Relaxed structures from a DFT study of HNO3 adsorbed on bare Cu(111)

They can include metastable forms and reference structures, such as a clean host or a free molecule. Learned potentials proposed many of the starting structures, and made any amorphous part.

A slab (Cu64HNO3), relaxed in r2SCAN+rVV10 with the first 32 atoms held:
69
Lattice="10.07 0 0 -5.035 8.7209 0 0 0 23" pbc="T T F"
Cu 0 1.454 5
Cu 2.518 1.454 5
Cu 5.035 1.454 5
Cu 7.553 1.454 5
Cu -1.259 3.634 5
Cu 1.259 3.634 5
Cu 3.776 3.634 5
Cu 6.294 3.634 5
Cu -2.518 5.814 5
Cu 0 5.814 5
Cu 2.518 5.814 5
Cu 5.035 5.814 5
Cu -3.776 7.994 5
Cu -1.259 7.994 5
Cu 1.259 7.994 5
Cu 3.776 7.994 5
Cu 1.259 0.727 7.056
Cu 3.776 0.727 7.056
Cu 6.294 0.727 7.056
Cu 8.811 0.727 7.056
Cu 0 2.907 7.056
Cu 2.518 2.907 7.056
Cu 5.035 2.907 7.056
Cu 7.553 2.907 7.056
Cu -1.259 5.087 7.056
Cu 1.259 5.087 7.056
Cu 3.776 5.087 7.056
Cu 6.294 5.087 7.056
Cu -2.518 7.267 7.056
Cu 0 7.267 7.056
Cu 2.518 7.267 7.056
Cu 5.035 7.267 7.056
Cu 2.487 0.03 9.076
Cu 5.009 0.013 9.089
Cu 7.523 0.007 9.142
Cu 10.03 0.017 9.105
Cu 1.229 2.207 9.078
Cu 3.744 2.206 9.081
Cu 6.286 2.173 9.125
Cu 8.762 2.182 9.127
Cu -0.03 4.374 9.089
Cu 2.484 4.412 9.131
Cu 5.009 4.369 9.087
Cu 7.524 4.371 9.095
Cu -1.286 6.558 9.093
Cu 1.236 6.56 9.118
Cu 3.746 6.556 9.106
Cu 6.267 6.561 9.09
Cu 0.009 1.499 11.106
Cu 2.478 1.491 11.118
Cu 4.954 1.502 11.098
Cu 6.268 3.644 11.122
Cu -1.29 3.654 11.124
Cu 1.224 3.66 11.12
Cu 3.747 3.657 11.116
Cu -2.547 5.821 11.129
Cu -0.071 5.799 11.113
Cu 5.058 5.793 11.097
Cu -3.768 8.016 11.104
Cu -1.35 8.014 11.11
Cu 1.056 8.004 11.123
Cu 3.88 8.008 11.139
Cu 7.54 1.476 11.241
Cu 2.484 5.82 11.232
O 2.986 7.135 12.63
N 1.863 8.162 12.904
O 7.479 0.631 13.043
O 1.306 7.771 14.111
H 1.939 8.112 14.77

A slab (Cu64HNO3), relaxed in r2SCAN+rVV10 with the first 32 atoms held:
69
Lattice="10.07 0 0 -5.035 8.7209 0 0 0 23" pbc="T T F"
Cu 0 1.454 5
Cu 2.518 1.454 5
Cu 5.035 1.454 5
Cu 7.553 1.454 5
Cu -1.259 3.634 5
Cu 1.259 3.634 5
Cu 3.776 3.634 5
Cu 6.294 3.634 5
Cu -2.518 5.814 5
Cu 0 5.814 5
Cu 2.518 5.814 5
Cu 5.035 5.814 5
Cu -3.776 7.994 5
Cu -1.259 7.994 5
Cu 1.259 7.994 5
Cu 3.776 7.994 5
Cu 1.259 0.727 7.056
Cu 3.776 0.727 7.056
Cu 6.294 0.727 7.056
Cu 8.811 0.727 7.056
Cu 0 2.907 7.056
Cu 2.518 2.907 7.056
Cu 5.035 2.907 7.056
Cu 7.553 2.907 7.056
Cu -1.259 5.087 7.056
Cu 1.259 5.087 7.056
Cu 3.776 5.087 7.056
Cu 6.294 5.087 7.056
Cu -2.518 7.267 7.056
Cu 0 7.267 7.056
Cu 2.518 7.267 7.056
Cu 5.035 7.267 7.056
Cu 2.497 0.015 9.09
Cu 5.001 0.008 9.133
Cu 7.488 0.006 9.129
Cu 10.03 0.015 9.081
Cu 1.219 2.191 9.078
Cu 3.75 2.197 9.091
Cu 6.267 2.201 9.087
Cu 8.773 2.196 9.081
Cu -2.542 4.405 9.131
Cu -0.028 4.378 9.091
Cu 2.49 4.377 9.094
Cu 5.012 4.38 9.095
Cu -3.777 6.554 9.117
Cu -1.272 6.558 9.13
Cu 1.225 6.563 9.12
Cu 3.753 6.561 9.085
Cu -0.048 1.472 11.118
Cu 2.47 1.506 11.102
Cu 5.007 1.522 11.107
Cu 7.515 1.484 11.117
Cu -1.296 3.605 11.114
Cu 1.255 3.603 11.11
Cu 3.759 3.658 11.13
Cu 6.265 3.664 11.125
Cu 0.043 5.686 11.119
Cu 2.541 5.813 11.102
Cu 5.014 5.838 11.117
Cu -3.866 8.049 11.097
Cu 3.74 8.014 11.116
Cu -1.355 8.113 11.145
Cu -2.542 5.822 11.244
Cu 1.241 8.031 11.234
O -1.669 6.918 12.667
N -0.234 6.477 12.895
O 0.503 7.591 13.019
O -0.239 5.794 14.103
H -0.276 6.511 14.764

A slab (Cu64HNO3), relaxed in r2SCAN+rVV10 with the first 32 atoms held:
69
Lattice="10.07 0 0 -5.035 8.7209 0 0 0 23" pbc="T T F"
Cu 0 1.454 5
Cu 2.518 1.454 5
Cu 5.035 1.454 5
Cu 7.553 1.454 5
Cu -1.259 3.634 5
Cu 1.259 3.634 5
Cu 3.776 3.634 5
Cu 6.294 3.634 5
Cu -2.518 5.814 5
Cu 0 5.814 5
Cu 2.518 5.814 5
Cu 5.035 5.814 5
Cu -3.776 7.994 5
Cu -1.259 7.994 5
Cu 1.259 7.994 5
Cu 3.776 7.994 5
Cu 1.259 0.727 7.056
Cu 3.776 0.727 7.056
Cu 6.294 0.727 7.056
Cu 8.811 0.727 7.056
Cu 0 2.907 7.056
Cu 2.518 2.907 7.056
Cu 5.035 2.907 7.056
Cu 7.553 2.907 7.056
Cu -1.259 5.087 7.056
Cu 1.259 5.087 7.056
Cu 3.776 5.087 7.056
Cu 6.294 5.087 7.056
Cu -2.518 7.267 7.056
Cu 0 7.267 7.056
Cu 2.518 7.267 7.056
Cu 5.035 7.267 7.056
Cu 2.479 0.013 9.078
Cu 5.008 0.02 9.092
Cu 7.526 0.019 9.087
Cu 10.034 0.015 9.077
Cu -1.281 2.219 9.117
Cu 1.231 2.205 9.093
Cu 3.75 2.198 9.09
Cu 6.271 2.203 9.093
Cu -2.514 4.372 9.127
Cu -0.02 4.389 9.132
Cu 2.476 4.378 9.13
Cu 5.012 4.381 9.087
Cu 3.717 6.541 9.126
Cu -1.281 6.56 9.091
Cu 1.234 6.552 9.125
Cu 6.258 6.555 9.082
Cu -0.036 1.416 11.098
Cu 2.502 1.451 11.103
Cu 5.013 1.488 11.128
Cu 7.524 1.484 11.118
Cu 3.785 3.635 11.105
Cu 6.271 3.661 11.123
Cu 5.007 5.833 11.117
Cu -2.595 5.865 11.11
Cu -0.12 5.975 11.126
Cu -3.821 8.014 11.117
Cu 3.743 8.023 11.115
Cu -1.321 8.07 11.111
Cu 1.235 8.078 11.108
Cu 1.273 3.558 11.152
Cu -1.298 3.659 11.241
Cu 2.51 5.849 11.227
O 0.065 3.884 12.696
N 0.429 5.309 12.89
O 1.783 5.353 12.987
O -0.122 5.692 14.107
H 0.453 5.251 14.76

A slab (Cu64HNO3), relaxed in r2SCAN+rVV10 with the first 32 atoms held:
69
Lattice="10.07 0 0 -5.035 8.7209 0 0 0 23" pbc="T T F"
Cu 0 1.454 5
Cu 2.518 1.454 5
Cu 5.035 1.454 5
Cu 7.553 1.454 5
Cu -1.259 3.634 5
Cu 1.259 3.634 5
Cu 3.776 3.634 5
Cu 6.294 3.634 5
Cu -2.518 5.814 5
Cu 0 5.814 5
Cu 2.518 5.814 5
Cu 5.035 5.814 5
Cu -3.776 7.994 5
Cu -1.259 7.994 5
Cu 1.259 7.994 5
Cu 3.776 7.994 5
Cu 1.259 0.727 7.056
Cu 3.776 0.727 7.056
Cu 6.294 0.727 7.056
Cu 8.811 0.727 7.056
Cu 0 2.907 7.056
Cu 2.518 2.907 7.056
Cu 5.035 2.907 7.056
Cu 7.553 2.907 7.056
Cu -1.259 5.087 7.056
Cu 1.259 5.087 7.056
Cu 3.776 5.087 7.056
Cu 6.294 5.087 7.056
Cu -2.518 7.267 7.056
Cu 0 7.267 7.056
Cu 2.518 7.267 7.056
Cu 5.035 7.267 7.056
Cu 4.99 0 9.117
Cu 7.527 0.027 9.082
Cu 10.047 0.026 9.096
Cu -1.285 2.232 9.136
Cu 1.232 2.191 9.089
Cu 3.742 2.188 9.094
Cu 6.262 2.188 9.089
Cu -0.036 4.389 9.127
Cu 2.488 4.376 9.088
Cu 5.004 4.377 9.09
Cu 7.525 4.361 9.1
Cu -1.295 6.549 9.124
Cu 1.222 6.558 9.093
Cu 3.741 6.571 9.079
Cu 6.26 6.558 9.082
Cu -2.531 8.717 9.129
Cu -0.034 1.485 11.134
Cu 2.479 1.459 11.129
Cu 4.986 1.459 11.122
Cu 7.516 1.486 11.124
Cu 1.249 3.632 11.111
Cu 3.727 3.637 11.128
Cu 6.195 3.606 11.1
Cu -2.701 5.812 11.072
Cu 0.046 5.83 11.136
Cu 2.505 5.831 11.103
Cu 4.939 5.832 11.101
Cu -3.842 8.021 11.142
Cu 3.745 8.027 11.123
Cu 1.28 8.054 11.095
Cu -1.289 3.665 11.246
Cu -1.308 7.995 11.226
O -1.974 5.004 12.719
O -0.584 6.794 12.757
N -1.413 6.015 13.504
O -2.513 6.915 13.804
H -3.058 6.382 14.401

A slab (Cu64HNO3), relaxed in r2SCAN+rVV10 with the first 32 atoms held:
69
Lattice="10.07 0 0 -5.035 8.7209 0 0 0 23" pbc="T T F"
Cu 0 1.454 5
Cu 2.518 1.454 5
Cu 5.035 1.454 5
Cu 7.553 1.454 5
Cu -1.259 3.634 5
Cu 1.259 3.634 5
Cu 3.776 3.634 5
Cu 6.294 3.634 5
Cu -2.518 5.814 5
Cu 0 5.814 5
Cu 2.518 5.814 5
Cu 5.035 5.814 5
Cu -3.776 7.994 5
Cu -1.259 7.994 5
Cu 1.259 7.994 5
Cu 3.776 7.994 5
Cu 1.259 0.727 7.056
Cu 3.776 0.727 7.056
Cu 6.294 0.727 7.056
Cu 8.811 0.727 7.056
Cu 0 2.907 7.056
Cu 2.518 2.907 7.056
Cu 5.035 2.907 7.056
Cu 7.553 2.907 7.056
Cu -1.259 5.087 7.056
Cu 1.259 5.087 7.056
Cu 3.776 5.087 7.056
Cu 6.294 5.087 7.056
Cu -2.518 7.267 7.056
Cu 0 7.267 7.056
Cu 2.518 7.267 7.056
Cu 5.035 7.267 7.056
Cu 2.5 0.009 9.106
Cu 4.993 0.009 9.105
Cu 7.523 0.015 9.081
Cu 10.044 0.015 9.075
Cu 1.227 2.218 9.113
Cu 3.746 2.199 9.088
Cu 6.267 2.196 9.084
Cu 8.784 2.198 9.081
Cu -0.015 4.383 9.124
Cu 2.481 4.381 9.125
Cu 5.003 4.378 9.088
Cu 7.524 4.392 9.105
Cu 1.232 6.542 9.124
Cu 3.728 6.549 9.113
Cu -1.288 6.557 9.111
Cu 6.277 6.551 9.106
Cu -0.047 1.459 11.107
Cu 2.485 1.475 11.107
Cu 5.01 1.489 11.115
Cu 7.516 1.474 11.121
Cu -1.315 3.607 11.086
Cu 3.77 3.637 11.103
Cu 6.25 3.638 11.115
Cu -0.017 5.824 11.132
Cu 5 5.831 11.107
Cu -3.844 8.033 11.096
Cu 3.748 8.032 11.107
Cu 1.253 8.056 11.086
Cu 1.233 3.632 11.213
Cu -2.609 5.793 11.185
Cu 2.506 5.837 11.213
Cu -1.286 8.083 11.185
O -1.294 6.561 12.496
O 1.217 3.872 13.195
O 2.293 5.729 13.195
H -1.271 6.548 13.458
N 1.719 4.821 13.839

A slab (Cu64HNO3), relaxed in r2SCAN+rVV10 with the first 32 atoms held:
69
Lattice="10.07 0 0 -5.035 8.7209 0 0 0 23" pbc="T T F"
Cu 0 1.454 5
Cu 2.518 1.454 5
Cu 5.035 1.454 5
Cu 7.553 1.454 5
Cu -1.259 3.634 5
Cu 1.259 3.634 5
Cu 3.776 3.634 5
Cu 6.294 3.634 5
Cu -2.518 5.814 5
Cu 0 5.814 5
Cu 2.518 5.814 5
Cu 5.035 5.814 5
Cu -3.776 7.994 5
Cu -1.259 7.994 5
Cu 1.259 7.994 5
Cu 3.776 7.994 5
Cu 1.259 0.727 7.056
Cu 3.776 0.727 7.056
Cu 6.294 0.727 7.056
Cu 8.811 0.727 7.056
Cu 0 2.907 7.056
Cu 2.518 2.907 7.056
Cu 5.035 2.907 7.056
Cu 7.553 2.907 7.056
Cu -1.259 5.087 7.056
Cu 1.259 5.087 7.056
Cu 3.776 5.087 7.056
Cu 6.294 5.087 7.056
Cu -2.518 7.267 7.056
Cu 0 7.267 7.056
Cu 2.518 7.267 7.056
Cu 5.035 7.267 7.056
Cu 2.486 0.017 9.083
Cu 5.01 0.021 9.089
Cu 7.527 0.035 9.104
Cu 10.039 0.037 9.101
Cu 1.209 2.201 9.135
Cu 3.751 2.197 9.086
Cu 6.285 2.185 9.122
Cu 8.783 2.199 9.146
Cu -0.028 4.376 9.115
Cu 2.473 4.365 9.104
Cu 5.005 4.376 9.078
Cu 7.538 4.366 9.104
Cu -1.273 6.548 9.111
Cu 1.219 6.549 9.107
Cu 3.744 6.561 9.075
Cu 6.261 6.558 9.079
Cu 2.509 1.462 11.107
Cu 4.986 1.473 11.116
Cu 3.758 3.651 11.114
Cu 6.231 3.673 11.105
Cu 4.995 5.832 11.115
Cu -2.589 5.86 11.096
Cu 2.514 5.852 11.095
Cu -3.798 7.998 11.103
Cu -1.299 8.031 11.117
Cu 1.218 8.023 11.099
Cu 3.741 7.979 11.091
Cu -0.029 1.421 11.199
Cu 7.504 1.458 11.218
Cu 1.29 3.643 11.171
Cu -1.354 3.666 11.156
Cu -0.03 5.913 11.195
O -0.032 4.372 12.483
O -0.203 1.418 13.189
O 7.723 1.532 13.207
H -0.031 4.301 13.443
N 8.8 1.491 13.842

A slab (Cu64HNO3), relaxed in rev-vdW-DF2 with the first 32 atoms held:
69
Lattice="10.204 0 0 -5.102 8.8369 0 0 0 23.3059" pbc="T T F"
Cu 0 1.473 5.066
Cu 2.551 1.473 5.066
Cu 5.102 1.473 5.066
Cu 7.653 1.473 5.066
Cu -1.276 3.682 5.066
Cu 1.276 3.682 5.066
Cu 3.826 3.682 5.066
Cu 6.378 3.682 5.066
Cu -2.551 5.891 5.066
Cu 0 5.891 5.066
Cu 2.551 5.891 5.066
Cu 5.102 5.891 5.066
Cu -3.826 8.1 5.066
Cu -1.276 8.1 5.066
Cu 1.276 8.1 5.066
Cu 3.826 8.1 5.066
Cu 1.276 0.737 7.15
Cu 3.826 0.737 7.15
Cu 6.378 0.737 7.15
Cu 8.928 0.737 7.15
Cu 0 2.946 7.15
Cu 2.551 2.946 7.15
Cu 5.102 2.946 7.15
Cu 7.653 2.946 7.15
Cu -1.276 5.155 7.15
Cu 1.276 5.155 7.15
Cu 3.826 5.155 7.15
Cu 6.378 5.155 7.15
Cu -2.551 7.364 7.15
Cu 0 7.364 7.15
Cu 2.552 7.364 7.15
Cu 5.102 7.364 7.15
Cu 2.524 0.017 9.197
Cu 5.092 0.016 9.244
Cu 7.629 0.012 9.246
Cu 10.166 0.005 9.236
Cu 1.258 2.225 9.19
Cu 3.813 2.214 9.214
Cu 6.355 2.217 9.233
Cu 8.898 2.213 9.222
Cu -0.022 4.43 9.196
Cu 5.089 4.419 9.221
Cu 7.616 4.421 9.231
Cu 2.522 4.457 9.229
Cu -1.298 6.643 9.199
Cu 1.26 6.647 9.225
Cu 3.791 6.646 9.227
Cu 6.356 6.646 9.204
Cu -1.277 3.722 11.249
Cu 3.777 3.698 11.242
Cu -0.065 5.885 11.237
Cu 5.103 5.902 11.234
Cu 0.013 1.51 11.263
Cu 2.508 1.491 11.267
Cu 5.002 1.486 11.316
Cu 7.7 1.503 11.281
Cu 1.237 3.683 11.262
Cu 6.345 3.751 11.333
Cu 2.512 5.823 11.334
Cu -2.578 5.918 11.272
Cu -3.829 8.118 11.269
Cu -1.344 8.11 11.261
Cu 1.146 8.124 11.294
Cu 3.898 8.162 11.318
O 2.526 7.424 12.582
O 6.421 2.149 12.701
H 2.536 7.514 13.552
N 6.414 1.98 14.162
O 7.246 1.229 14.53

A slab (Cu64HNO3), relaxed in vdW-DF2 with the first 32 atoms held:
69
Lattice="10.6168 0 0 -5.3084 9.1944 0 0 0 24.2489" pbc="T T F"
Cu 0 1.533 5.271
Cu 2.655 1.533 5.271
Cu 5.308 1.533 5.271
Cu 7.963 1.533 5.271
Cu -1.327 3.831 5.271
Cu 1.327 3.831 5.271
Cu 3.981 3.831 5.271
Cu 6.636 3.831 5.271
Cu -2.655 6.13 5.271
Cu 0 6.13 5.271
Cu 2.655 6.13 5.271
Cu 5.308 6.13 5.271
Cu -3.981 8.428 5.271
Cu -1.327 8.428 5.271
Cu 1.327 8.428 5.271
Cu 3.981 8.428 5.271
Cu 1.327 0.766 7.439
Cu 3.981 0.766 7.439
Cu 6.636 0.766 7.439
Cu 9.289 0.766 7.439
Cu 0 3.065 7.439
Cu 2.655 3.065 7.439
Cu 5.308 3.065 7.439
Cu 7.963 3.065 7.439
Cu -1.327 5.363 7.439
Cu 1.327 5.363 7.439
Cu 3.981 5.363 7.439
Cu 6.636 5.363 7.439
Cu -2.655 7.662 7.439
Cu 0 7.662 7.439
Cu 2.655 7.662 7.439
Cu 5.308 7.662 7.439
Cu 2.636 0.015 9.547
Cu 10.573 0 9.609
Cu 1.312 2.311 9.551
Cu 3.959 2.301 9.556
Cu 6.62 2.303 9.571
Cu 9.28 2.303 9.57
Cu -0.015 4.636 9.624
Cu 2.635 4.632 9.605
Cu 5.288 4.601 9.568
Cu 7.95 4.607 9.578
Cu -1.313 6.89 9.617
Cu 3.956 6.909 9.592
Cu 6.62 6.915 9.562
Cu 0.026 9.182 9.624
Cu 2.635 9.183 9.615
Cu 1.299 6.9 9.663
Cu 0.005 1.566 11.71
Cu 2.629 1.551 11.728
Cu 5.268 1.574 11.72
Cu 7.941 1.602 11.693
Cu -1.369 3.808 11.713
Cu 1.324 3.794 11.699
Cu 3.979 3.808 11.713
Cu 6.608 3.836 11.737
Cu -2.716 6.14 11.705
Cu 5.343 6.106 11.684
Cu -3.974 8.449 11.709
Cu -1.393 8.491 11.678
Cu 2.671 6.004 11.812
Cu 4.083 8.527 11.85
Cu -0.091 6.067 11.867
Cu 1.192 8.538 11.947
O 2.684 7.644 12.822
O -0.151 6.238 13.857
H 0.604 5.781 14.273
N 0.243 8.155 14.41
O 1.038 8.216 15.234

The free adsorbate (HNO3), relaxed in rev-vdW-DF2:
5
HNO3
O -1.075 -0.727 -0.145
N -0.378 0.261 -0.026
O -0.662 1.426 0
O 1.036 0.01 0.107
H 1.078 -0.969 0.065

The free adsorbate (HNO3), relaxed in vdW-DF2:
5
HNO3
O -1.102 -0.727 -0.148
N -0.402 0.265 -0.029
O -0.674 1.439 -0.002
O 1.071 0 0.112
H 1.106 -0.977 0.066

A slab (Cu64HNO3), relaxed in rev-vdW-DF2 with the first 32 atoms held:
69
Lattice="10.204 0 0 -5.102 8.8369 0 0 0 23.3059" pbc="T T F"
Cu 0 1.473 5.066
Cu 2.551 1.473 5.066
Cu 5.102 1.473 5.066
Cu 7.653 1.473 5.066
Cu -1.276 3.682 5.066
Cu 1.276 3.682 5.066
Cu 3.826 3.682 5.066
Cu 6.378 3.682 5.066
Cu -2.551 5.891 5.066
Cu 0 5.891 5.066
Cu 2.551 5.891 5.066
Cu 5.102 5.891 5.066
Cu -3.826 8.1 5.066
Cu -1.276 8.1 5.066
Cu 1.276 8.1 5.066
Cu 3.826 8.1 5.066
Cu 1.276 0.737 7.15
Cu 3.826 0.737 7.15
Cu 6.378 0.737 7.15
Cu 8.928 0.737 7.15
Cu 0 2.946 7.15
Cu 2.551 2.946 7.15
Cu 5.102 2.946 7.15
Cu 7.653 2.946 7.15
Cu -1.276 5.155 7.15
Cu 1.276 5.155 7.15
Cu 3.826 5.155 7.15
Cu 6.378 5.155 7.15
Cu -2.551 7.364 7.15
Cu 0 7.364 7.15
Cu 2.552 7.364 7.15
Cu 5.102 7.364 7.15
Cu 2.524 0.015 9.2
Cu 5.08 0.019 9.207
Cu 7.632 0.034 9.222
Cu 10.177 0.036 9.22
Cu 3.805 2.225 9.203
Cu 6.374 2.211 9.242
Cu -0.024 4.432 9.237
Cu 2.511 4.42 9.223
Cu 5.076 4.432 9.196
Cu 7.643 4.422 9.222
Cu -1.285 6.633 9.23
Cu 1.24 6.633 9.225
Cu 3.799 6.645 9.191
Cu 6.348 6.643 9.196
Cu 1.227 2.228 9.257
Cu 8.905 2.226 9.266
Cu -2.619 5.936 11.243
Cu 2.555 5.926 11.24
Cu 1.241 8.128 11.244
Cu 3.797 8.08 11.235
Cu -0.027 1.436 11.349
Cu 2.549 1.477 11.254
Cu 5.059 1.49 11.264
Cu -1.372 3.71 11.3
Cu 1.32 3.684 11.318
Cu 3.817 3.696 11.263
Cu 6.319 3.719 11.252
Cu 5.069 5.906 11.263
Cu -0.023 5.998 11.343
Cu -3.842 8.102 11.25
Cu -1.311 8.136 11.265
Cu 7.612 1.473 11.367
O -0.026 4.431 12.625
O -0.21 1.427 13.37
O 7.83 1.524 13.389
H -0.026 4.365 13.597
N 8.917 1.486 14.023

A slab (Cu64HNO3), relaxed in vdW-DF2 with the first 32 atoms held:
69
Lattice="10.6168 0 0 -5.3084 9.1944 0 0 0 24.2489" pbc="T T F"
Cu 0 1.533 5.271
Cu 2.655 1.533 5.271
Cu 5.308 1.533 5.271
Cu 7.963 1.533 5.271
Cu -1.327 3.831 5.271
Cu 1.327 3.831 5.271
Cu 3.981 3.831 5.271
Cu 6.636 3.831 5.271
Cu -2.655 6.13 5.271
Cu 0 6.13 5.271
Cu 2.655 6.13 5.271
Cu 5.308 6.13 5.271
Cu -3.981 8.428 5.271
Cu -1.327 8.428 5.271
Cu 1.327 8.428 5.271
Cu 3.981 8.428 5.271
Cu 1.327 0.766 7.439
Cu 3.981 0.766 7.439
Cu 6.636 0.766 7.439
Cu 9.289 0.766 7.439
Cu 0 3.065 7.439
Cu 2.655 3.065 7.439
Cu 5.308 3.065 7.439
Cu 7.963 3.065 7.439
Cu -1.327 5.363 7.439
Cu 1.327 5.363 7.439
Cu 3.981 5.363 7.439
Cu 6.636 5.363 7.439
Cu -2.655 7.662 7.439
Cu 0 7.662 7.439
Cu 2.655 7.662 7.439
Cu 5.308 7.662 7.439
Cu 3.964 6.904 9.547
Cu -0.016 0.037 9.592
Cu 2.64 0.007 9.563
Cu 5.298 0.013 9.571
Cu 7.955 0.033 9.595
Cu 1.282 2.312 9.647
Cu 3.974 2.307 9.565
Cu 6.65 2.288 9.622
Cu -2.65 4.593 9.591
Cu -0.011 4.601 9.618
Cu 2.618 4.587 9.599
Cu 5.29 4.603 9.555
Cu -1.319 6.886 9.611
Cu 1.297 6.884 9.606
Cu 6.615 6.906 9.555
Cu 9.281 2.312 9.655
Cu 2.684 1.517 11.711
Cu 5.281 1.54 11.726
Cu 4.003 3.831 11.722
Cu 6.574 3.865 11.706
Cu 5.291 6.133 11.725
Cu -2.728 6.179 11.696
Cu 2.688 6.157 11.694
Cu -3.974 8.414 11.704
Cu 3.971 8.377 11.677
Cu -1.352 8.463 11.728
Cu 1.31 8.455 11.695
Cu -0.009 1.456 11.814
Cu 7.932 1.511 11.838
Cu 1.457 3.793 11.806
Cu -1.48 3.853 11.757
Cu -0.002 6.297 11.857
O -0.018 4.579 13.033
O -0.222 1.5 13.899
O 8.207 1.553 13.93
H -0.033 4.501 14.002
N 9.308 1.538 14.566
